Relaxed structures from a DFT study of Ti at the Σ3 (110) twist grain boundary in bcc Mo

They can include metastable forms and reference structures, such as a clean host or a free molecule. Learned potentials proposed many of the starting structures, and made any amorphous part.

A periodic cell (Mo155Ti), relaxed in r2SCAN with the first 24 atoms held:
156
Lattice="7.7178 5.4573 0 -7.7178 5.4573 0 -1.2939 -1.0299 29.1011" pbc="T T T"
Mo -3.859 4.106 0.008
Mo 3.859 4.106 0.008
Mo -3.859 6.834 0.008
Mo 3.859 6.834 0.008
Mo -1.278 2.285 0.075
Mo 1.276 3.164 0.08
Mo -1.278 5.014 0.075
Mo 6.44 5.014 0.075
Mo -6.442 5.892 0.08
Mo 1.276 5.893 0.08
Mo -1.278 7.742 0.075
Mo 1.276 8.621 0.08
Mo -3.873 1.317 26.81
Mo 1.288 2.204 26.816
Mo -3.873 4.046 26.81
Mo 3.845 4.046 26.81
Mo -6.43 4.932 26.816
Mo 1.288 4.933 26.816
Mo -3.873 6.774 26.81
Mo 1.288 7.661 26.816
Mo -1.293 0.379 26.88
Mo -1.293 3.108 26.88
Mo -1.293 5.836 26.88
Mo -1.293 8.565 26.88
Mo 0 1.36 2.286
Mo 2.575 2.275 2.272
Mo -2.573 3.178 2.272
Mo 0 4.088 2.286
Mo -5.143 5.003 2.273
Mo 2.575 5.003 2.273
Mo -2.573 5.907 2.272
Mo 5.144 5.907 2.273
Mo 0.001 6.817 2.286
Mo 2.575 7.732 2.272
Mo -2.573 8.636 2.273
Mo 0 9.546 2.286
Mo -1.288 2.272 4.501
Mo 1.288 3.176 4.5
Mo -3.859 4.089 4.495
Mo 3.859 4.089 4.495
Mo -1.287 5.001 4.501
Mo 6.43 5.001 4.501
Mo -6.43 5.905 4.5
Mo 1.288 5.905 4.5
Mo -3.859 6.817 4.495
Mo 3.859 6.818 4.495
Mo -1.288 7.73 4.501
Mo 1.288 8.634 4.5
Mo 0 1.358 6.73
Mo 2.575 2.267 6.731
Mo -2.576 3.178 6.729
Mo 0 4.087 6.729
Mo -5.143 4.996 6.731
Mo 2.575 4.996 6.73
Mo -2.576 5.907 6.729
Mo 5.142 5.907 6.729
Mo 0 6.816 6.73
Mo 2.575 7.724 6.731
Mo -2.576 8.636 6.729
Mo -0.001 9.544 6.73
Mo -1.289 2.27 8.959
Mo 1.287 3.173 8.959
Mo -3.86 4.086 8.964
Mo 3.858 4.086 8.964
Mo -1.289 4.998 8.959
Mo 6.429 4.998 8.959
Mo -6.431 5.902 8.958
Mo 1.286 5.902 8.958
Mo -3.86 6.814 8.964
Mo 3.858 6.815 8.964
Mo -1.289 7.727 8.958
Mo 1.287 8.631 8.958
Mo -0.001 1.357 11.174
Mo 2.572 2.267 11.187
Mo -2.575 3.172 11.187
Mo -0.001 4.086 11.173
Mo -5.144 4.997 11.188
Mo 2.572 4.996 11.188
Mo -2.574 5.902 11.187
Mo 5.143 5.901 11.187
Mo -0.002 6.814 11.172
Mo 2.573 7.725 11.186
Mo -2.578 8.627 11.188
Mo -0.002 9.541 11.172
Mo -1.274 2.283 13.38
Mo 1.277 3.159 13.386
Mo -3.856 4.072 13.445
Mo -1.277 5.014 13.38
Mo 6.436 5.011 13.377
Mo -6.446 5.885 13.379
Mo 1.275 5.89 13.382
Mo -1.278 7.744 13.383
Mo 1.28 8.616 13.379
Mo 3.856 4.074 13.452
Mo -3.863 6.798 13.461
Mo 3.858 6.803 13.45
Mo 0.002 1.305 15.69
Mo -2.584 2.222 15.738
Mo -0.006 4.047 15.68
Mo -2.585 4.952 15.743
Mo 5.134 4.951 15.742
Mo -5.136 5.844 15.739
Mo 2.579 5.839 15.749
Mo -0.004 6.774 15.68
Mo -2.584 7.681 15.747
Mo -0.011 9.502 15.668
Mo -5.147 3.12 15.76
Mo 2.577 3.114 15.753
Mo -1.301 0.401 17.946
Mo 1.282 2.233 17.948
Mo -1.294 3.127 17.942
Ti -6.436 4.955 17.945
Mo 1.28 4.95 17.943
Mo -1.288 5.852 17.942
Mo 1.28 7.67 17.944
Mo -1.277 8.587 17.944
Mo -3.847 4.028 17.956
Mo 3.858 4.033 17.953
Mo -3.871 6.756 17.954
Mo 3.865 6.756 17.952
Mo -0.003 1.301 20.153
Mo -2.573 2.219 20.173
Mo -5.153 3.126 20.157
Mo 2.566 3.124 20.165
Mo -0.008 4.038 20.162
Mo -2.572 4.947 20.167
Mo 5.143 4.947 20.168
Mo 2.571 5.848 20.166
Mo -5.143 5.851 20.179
Mo -0.004 6.761 20.158
Mo -2.574 7.675 20.162
Mo -0.012 9.49 20.174
Mo -1.291 0.397 22.405
Mo -3.863 1.307 22.395
Mo 1.276 2.211 22.396
Mo -1.29 3.122 22.402
Mo -3.861 4.032 22.399
Mo 3.857 4.033 22.394
Mo -6.439 4.939 22.396
Mo 1.279 4.939 22.395
Mo -1.292 5.854 22.4
Mo -3.864 6.764 22.388
Mo 1.281 7.666 22.395
Mo -1.288 8.58 22.393
Mo -0.007 1.305 24.618
Mo -2.576 2.208 24.62
Mo -5.153 3.123 24.607
Mo 2.565 3.122 24.605
Mo -7.725 4.034 24.617
Mo -0.008 4.035 24.618
Mo -2.578 4.938 24.616
Mo 5.143 4.936 24.615
Mo -5.153 5.852 24.607
Mo 2.566 5.851 24.607
Mo -0.008 6.764 24.615
Mo -2.576 7.666 24.622

A periodic cell (Mo155Ti), relaxed in r2SCAN with the first 24 atoms held:
156
Lattice="7.7178 5.4573 0 -7.7178 5.4573 0 -1.2939 -1.0299 29.1011" pbc="T T T"
Mo -3.859 4.106 0.008
Mo 3.859 4.106 0.008
Mo -3.859 6.834 0.008
Mo 3.859 6.834 0.008
Mo -1.278 2.285 0.075
Mo 1.276 3.164 0.08
Mo -1.278 5.014 0.075
Mo 6.44 5.014 0.075
Mo -6.442 5.892 0.08
Mo 1.276 5.893 0.08
Mo -1.278 7.742 0.075
Mo 1.276 8.621 0.08
Mo -3.873 1.317 26.81
Mo 1.288 2.204 26.816
Mo -3.873 4.046 26.81
Mo 3.845 4.046 26.81
Mo -6.43 4.932 26.816
Mo 1.288 4.933 26.816
Mo -3.873 6.774 26.81
Mo 1.288 7.661 26.816
Mo -1.293 0.379 26.88
Mo -1.293 3.108 26.88
Mo -1.293 5.836 26.88
Mo -1.293 8.565 26.88
Mo 0 1.364 2.287
Mo 2.574 2.278 2.272
Mo -2.574 3.182 2.274
Mo 0 4.092 2.285
Mo -5.143 5.007 2.274
Mo 2.574 5.007 2.274
Mo -2.574 5.911 2.272
Mo 5.143 5.91 2.272
Mo 0 6.821 2.287
Mo 2.574 7.736 2.272
Mo -2.574 8.639 2.274
Mo 0 9.549 2.286
Mo -1.289 2.279 4.499
Mo 1.287 3.183 4.501
Mo -3.86 4.096 4.495
Mo 3.858 4.095 4.495
Mo -1.289 5.008 4.502
Mo 6.43 5.009 4.502
Mo -6.431 5.912 4.5
Mo 1.287 5.912 4.498
Mo -3.86 6.824 4.497
Mo 3.858 6.824 4.497
Mo -1.289 7.736 4.501
Mo 1.286 8.64 4.501
Mo -0.001 1.37 6.733
Mo 2.574 2.277 6.731
Mo -2.577 3.19 6.732
Mo -0.002 4.097 6.726
Mo -5.145 5.006 6.731
Mo 2.573 5.005 6.734
Mo -2.578 5.918 6.73
Mo 5.14 5.918 6.729
Mo -0.004 6.825 6.733
Mo 2.573 7.734 6.731
Mo -2.578 8.647 6.729
Mo -0.002 9.555 6.728
Mo -1.29 2.286 8.959
Mo 1.286 3.186 8.966
Mo -3.864 4.098 8.963
Mo 3.857 4.101 8.963
Mo -1.293 5.014 8.966
Mo 6.426 5.012 8.959
Mo -6.435 5.913 8.954
Mo 1.283 5.914 8.958
Mo -3.863 6.829 8.961
Mo 3.855 6.828 8.964
Mo -1.29 7.744 8.956
Mo 1.284 8.645 8.958
Mo -0.006 1.374 11.173
Mo 2.565 2.284 11.178
Mo -2.58 3.185 11.188
Mo -0.004 4.103 11.175
Mo -5.146 5.019 11.195
Mo 2.572 5.016 11.187
Mo -2.575 5.917 11.178
Mo 5.143 5.92 11.184
Mo -0.003 6.833 11.174
Mo 2.566 7.738 11.184
Mo -2.582 8.64 11.195
Mo -0.004 9.56 11.167
Mo -1.277 2.306 13.382
Mo 1.281 3.18 13.386
Mo -3.859 4.064 13.45
Mo 3.852 4.102 13.448
Mo -1.291 5.041 13.384
Mo 6.444 5.042 13.382
Mo -6.455 5.903 13.383
Mo 1.27 5.909 13.388
Mo 3.855 6.812 13.449
Mo -1.268 7.772 13.379
Mo 1.269 8.633 13.387
Ti -3.865 6.808 13.453
Mo -0.011 1.313 15.686
Mo -2.585 2.203 15.745
Mo -5.144 3.093 15.749
Mo 2.576 3.088 15.746
Mo -0.006 4.038 15.685
Mo -2.59 4.935 15.742
Mo 5.131 4.933 15.74
Mo 0 6.761 15.686
Mo -2.582 7.659 15.745
Mo -0.004 9.496 15.687
Mo -5.146 5.826 15.75
Mo 2.573 5.823 15.753
Mo -1.29 0.38 17.944
Mo 1.276 2.21 17.945
Mo -1.291 3.11 17.945
Mo -6.438 4.937 17.937
Mo 1.279 4.934 17.944
Mo -1.288 5.835 17.946
Mo 1.277 7.664 17.944
Mo -1.292 8.565 17.935
Mo -3.863 4.018 17.954
Mo 3.854 4.02 17.954
Mo -3.863 6.748 17.957
Mo 3.855 6.747 17.954
Mo -0.007 1.293 20.157
Mo -2.576 2.207 20.167
Mo -5.153 3.112 20.163
Mo 2.565 3.111 20.166
Mo -0.007 4.024 20.161
Mo -2.576 4.936 20.167
Mo 5.143 4.934 20.164
Mo -5.152 5.84 20.164
Mo 2.566 5.839 20.166
Mo -0.008 6.754 20.157
Mo -2.576 7.664 20.165
Mo -0.007 9.481 20.164
Mo -1.292 0.388 22.403
Mo -3.864 1.299 22.394
Mo 1.277 2.202 22.395
Mo -1.291 3.115 22.401
Mo -3.864 4.028 22.395
Mo 3.854 4.028 22.395
Mo -6.441 4.932 22.393
Mo 1.276 4.932 22.394
Mo -1.292 5.845 22.402
Mo -3.864 6.757 22.395
Mo 1.277 7.659 22.396
Mo -1.291 8.573 22.4
Mo -0.008 1.301 24.617
Mo -2.577 2.205 24.618
Mo -5.153 3.119 24.606
Mo 2.564 3.119 24.606
Mo -7.726 4.03 24.618
Mo -0.008 4.03 24.617
Mo -2.577 4.933 24.617
Mo 5.141 4.933 24.617
Mo -5.153 5.848 24.607
Mo 2.565 5.847 24.607
Mo -0.008 6.759 24.617
Mo -2.577 7.662 24.618

A slab (Mo155Ti), relaxed in r2SCAN with the first 24 atoms held:
156
Lattice="7.7178 5.4573 0 -7.7178 5.4573 0 0 0 39.62" pbc="T T F"
Mo 1.286 2.173 17.513
Mo -3.873 4.019 17.513
Mo 3.845 4.019 17.513
Mo -6.432 4.901 17.513
Mo 1.286 4.902 17.513
Mo -3.873 6.747 17.513
Mo 3.845 6.748 17.513
Mo 1.286 7.63 17.513
Mo -1.294 3.096 17.575
Mo -1.294 5.824 17.575
Mo 6.424 5.825 17.575
Mo -1.294 8.553 17.575
Mo 2.565 3.096 19.814
Mo -5.153 5.824 19.814
Mo 2.565 5.825 19.814
Mo 2.565 8.553 19.814
Mo -0.017 2.171 19.882
Mo -2.57 4.021 19.882
Mo 5.148 4.021 19.882
Mo -0.017 4.9 19.882
Mo -2.57 6.75 19.882
Mo 5.148 6.75 19.882
Mo -0.017 7.628 19.882
Mo -0.017 10.357 19.882
Mo -0.008 1.278 6.5
Mo -2.579 2.185 6.5
Mo 2.565 3.096 6.501
Mo -0.008 4.007 6.5
Mo -2.579 4.914 6.5
Mo 5.139 4.914 6.5
Mo -5.153 5.825 6.501
Mo 2.565 5.825 6.501
Mo -0.008 6.736 6.5
Mo -2.579 7.642 6.5
Mo 2.565 8.553 6.501
Mo -0.008 9.464 6.5
Mo 1.279 2.187 8.619
Mo -1.294 3.096 8.621
Mo -3.866 4.006 8.619
Mo 3.852 4.006 8.619
Mo -6.439 4.915 8.619
Mo 1.279 4.915 8.619
Mo -1.294 5.825 8.621
Mo 6.424 5.825 8.621
Mo -3.866 6.734 8.619
Mo 3.852 6.734 8.619
Mo 1.279 7.644 8.619
Mo -1.294 8.553 8.621
Mo -0.008 1.277 10.858
Mo -2.579 2.187 10.858
Mo 2.565 3.096 10.859
Mo -0.008 4.005 10.858
Mo -2.579 4.915 10.858
Mo 5.139 4.915 10.858
Mo -5.152 5.825 10.859
Mo 2.565 5.825 10.859
Mo -0.008 6.734 10.858
Mo -2.579 7.644 10.858
Mo 2.565 8.553 10.859
Mo -0.008 9.463 10.858
Mo 1.277 2.183 13.091
Mo -1.293 3.096 13.097
Mo -3.864 4.008 13.09
Mo 3.853 4.008 13.09
Mo -6.44 4.912 13.091
Mo 1.277 4.912 13.091
Mo -1.294 5.825 13.097
Mo 6.424 5.825 13.097
Mo -3.864 6.737 13.091
Mo 3.853 6.737 13.091
Mo 1.277 7.641 13.09
Mo -1.294 8.553 13.097
Mo -0.009 1.279 15.316
Mo -2.578 2.184 15.316
Mo 2.565 3.096 15.305
Mo -0.009 4.008 15.316
Mo -2.578 4.913 15.316
Mo 5.139 4.913 15.316
Mo -5.152 5.824 15.304
Mo 2.565 5.824 15.304
Mo -0.009 6.736 15.316
Mo -2.578 7.641 15.316
Mo 2.565 8.553 15.304
Mo -0.009 9.465 15.316
Mo 1.281 1.279 22.077
Mo -1.293 3.096 22.088
Mo 1.282 4.008 22.079
Mo -3.869 4.913 22.076
Mo 3.85 4.913 22.076
Mo -1.294 5.824 22.092
Mo 6.425 5.825 22.092
Mo 1.281 6.737 22.077
Mo -3.869 7.642 22.08
Mo 3.849 7.642 22.08
Mo -1.294 8.553 22.088
Mo 1.281 9.466 22.079
Mo -0.005 2.184 24.306
Mo 2.566 3.097 24.295
Mo -2.581 4.008 24.308
Mo 5.136 4.008 24.307
Mo -0.006 4.912 24.304
Mo -5.153 5.825 24.3
Mo 2.565 5.824 24.3
Mo -2.582 6.737 24.304
Mo 5.137 6.737 24.304
Mo -0.005 7.642 24.306
Mo 2.566 8.554 24.298
Mo -0.006 10.368 24.301
Mo 1.281 1.276 26.527
Mo -1.295 3.097 26.536
Mo 1.279 4.003 26.539
Mo -3.866 4.915 26.536
Mo 3.85 4.916 26.532
Mo -1.294 5.825 26.536
Mo 6.425 5.828 26.538
Mo 1.28 6.734 26.532
Mo -3.869 7.642 26.538
Mo 3.85 7.645 26.535
Mo -1.293 8.554 26.533
Mo 1.282 9.464 26.539
Mo -0.009 2.187 28.776
Mo 2.564 3.093 28.76
Mo -2.579 4.006 28.76
Mo 5.138 4.006 28.761
Mo -0.008 4.918 28.761
Mo -5.151 5.824 28.774
Mo 2.566 5.827 28.763
Mo -2.577 6.736 28.762
Mo 5.136 6.733 28.762
Mo -0.008 7.641 28.765
Mo 2.566 8.55 28.759
Mo -0.006 10.375 28.761
Mo 1.279 1.277 31.003
Mo -1.288 3.096 30.992
Mo 1.281 4.009 31.005
Mo -3.871 4.915 30.994
Mo 3.848 4.912 30.996
Mo -1.304 5.81 31.022
Mo 6.422 5.821 31.004
Mo 1.279 6.734 30.994
Mo -3.864 7.647 31.005
Mo 3.862 7.659 31.023
Mo -1.29 8.556 30.995
Mo 1.277 9.46 31.005
Mo -0.017 2.2 33.122
Mo 2.562 3.096 33.131
Mo 5.138 4.006 33.12
Mo 0.029 4.924 33.13
Mo -5.142 5.81 33.123
Mo 2.563 5.811 33.128
Mo 5.144 6.704 33.127
Mo -2.586 6.766 33.127
Mo -0.005 7.656 33.128
Mo 2.53 8.543 33.13
Mo -0.003 10.371 33.13
Ti -2.58 4.006 33.234

A slab (Mo155Ti), relaxed in r2SCAN with the first 24 atoms held:
156
Lattice="7.7178 5.4573 0 -7.7178 5.4573 0 0 0 39.62" pbc="T T F"
Mo 1.286 2.173 17.513
Mo -3.873 4.019 17.513
Mo 3.845 4.019 17.513
Mo -6.432 4.901 17.513
Mo 1.286 4.902 17.513
Mo -3.873 6.747 17.513
Mo 3.845 6.748 17.513
Mo 1.286 7.63 17.513
Mo -1.294 3.096 17.575
Mo -1.294 5.824 17.575
Mo 6.424 5.825 17.575
Mo -1.294 8.553 17.575
Mo 2.565 3.096 19.814
Mo -5.153 5.824 19.814
Mo 2.565 5.825 19.814
Mo 2.565 8.553 19.814
Mo -0.017 2.171 19.882
Mo -2.57 4.021 19.882
Mo 5.148 4.021 19.882
Mo -0.017 4.9 19.882
Mo -2.57 6.75 19.882
Mo 5.148 6.75 19.882
Mo -0.017 7.628 19.882
Mo -0.017 10.357 19.882
Mo -0.012 1.279 6.5
Mo -2.584 2.185 6.5
Mo 2.561 3.096 6.5
Mo -0.012 4.007 6.5
Mo -2.584 4.914 6.5
Mo 5.134 4.914 6.5
Mo -5.157 5.825 6.5
Mo 2.561 5.825 6.5
Mo -0.012 6.736 6.5
Mo -2.584 7.643 6.5
Mo 2.561 8.554 6.5
Mo -0.012 9.465 6.5
Mo 1.275 2.187 8.618
Mo -1.297 3.096 8.62
Mo -3.87 4.006 8.618
Mo 3.848 4.006 8.618
Mo -6.443 4.915 8.618
Mo 1.275 4.915 8.618
Mo -1.297 5.825 8.62
Mo 6.421 5.825 8.62
Mo -3.87 6.735 8.618
Mo 3.848 6.734 8.618
Mo 1.275 7.644 8.618
Mo -1.297 8.554 8.62
Mo -0.011 1.277 10.857
Mo -2.582 2.187 10.857
Mo 2.562 3.096 10.858
Mo -0.011 4.005 10.858
Mo -2.582 4.916 10.857
Mo 5.136 4.916 10.857
Mo -5.156 5.825 10.858
Mo 2.562 5.825 10.858
Mo -0.011 6.734 10.857
Mo -2.582 7.644 10.858
Mo 2.562 8.553 10.858
Mo -0.012 9.463 10.858
Mo 1.275 2.184 13.09
Mo -1.296 3.096 13.096
Mo -3.867 4.009 13.09
Mo 3.851 4.009 13.09
Mo -6.442 4.912 13.09
Mo 1.275 4.912 13.09
Mo -1.296 5.825 13.096
Mo 6.422 5.825 13.096
Mo -3.867 6.737 13.09
Mo 3.851 6.737 13.09
Mo 1.275 7.641 13.09
Mo -1.296 8.553 13.096
Mo -0.01 1.279 15.316
Mo -2.579 2.184 15.315
Mo 2.564 3.096 15.304
Mo -0.01 4.008 15.316
Mo -2.579 4.913 15.315
Mo 5.138 4.913 15.316
Mo -5.154 5.825 15.304
Mo 2.564 5.825 15.304
Mo -0.01 6.737 15.316
Mo -2.579 7.642 15.316
Mo 2.564 8.553 15.304
Mo -0.01 9.465 15.316
Mo 1.281 1.278 22.078
Mo -1.294 3.096 22.09
Mo 1.282 4.008 22.079
Mo -3.868 4.912 22.077
Mo 3.85 4.913 22.078
Mo -1.293 5.824 22.091
Mo 6.424 5.824 22.091
Mo 1.281 6.736 22.077
Mo -3.869 7.641 22.079
Mo 3.849 7.641 22.079
Mo -1.293 8.553 22.09
Mo 1.281 9.465 22.079
Mo -0.005 2.184 24.305
Mo 2.566 3.095 24.298
Mo -2.581 4.007 24.307
Mo 5.137 4.007 24.305
Mo -0.005 4.912 24.305
Mo -5.153 5.823 24.3
Mo 2.567 5.825 24.3
Mo -2.581 6.736 24.305
Mo 5.138 6.736 24.306
Mo -0.005 7.641 24.307
Mo 2.566 8.553 24.296
Mo -0.006 10.369 24.306
Mo 1.282 1.278 26.533
Mo -1.291 3.097 26.535
Mo 1.282 4.005 26.535
Mo -3.868 4.912 26.537
Mo 3.85 4.912 26.533
Mo -1.293 5.823 26.537
Mo 6.425 5.823 26.535
Mo 1.282 6.734 26.537
Mo -3.868 7.642 26.535
Mo 3.853 7.643 26.542
Mo -1.295 8.55 26.535
Mo 1.279 9.461 26.542
Mo -0.006 2.185 28.769
Mo 2.566 3.094 28.759
Mo -2.577 4.007 28.767
Mo 5.138 4.003 28.769
Mo -0.003 4.917 28.765
Mo -5.151 5.823 28.763
Mo 2.566 5.823 28.763
Mo -2.582 6.729 28.765
Mo 5.135 6.733 28.752
Mo -0.008 7.638 28.767
Mo 2.566 8.552 28.766
Mo -0.003 10.37 28.752
Mo 1.288 1.275 31.003
Mo -1.295 3.099 31.002
Mo 1.289 4.009 31.014
Mo -3.868 4.911 31.01
Mo 3.845 4.912 31.003
Mo -1.292 5.822 31.015
Ti 6.425 5.823 30.984
Mo 1.283 6.734 31.01
Mo -3.873 7.636 31.014
Mo 3.862 7.635 31.004
Mo -1.29 8.546 31.002
Mo 1.271 9.468 31.004
Mo -0.019 2.162 33.11
Mo 2.567 3.093 33.141
Mo -2.584 3.996 33.131
Mo 5.153 4.025 33.11
Mo 0.001 4.918 33.135
Mo -5.156 5.814 33.136
Mo 2.573 5.83 33.136
Mo -2.584 6.726 33.135
Mo 0 7.648 33.131
Mo 2.567 8.551 33.14
Mo 5.125 6.741 33.154
Mo 0.01 10.361 33.153
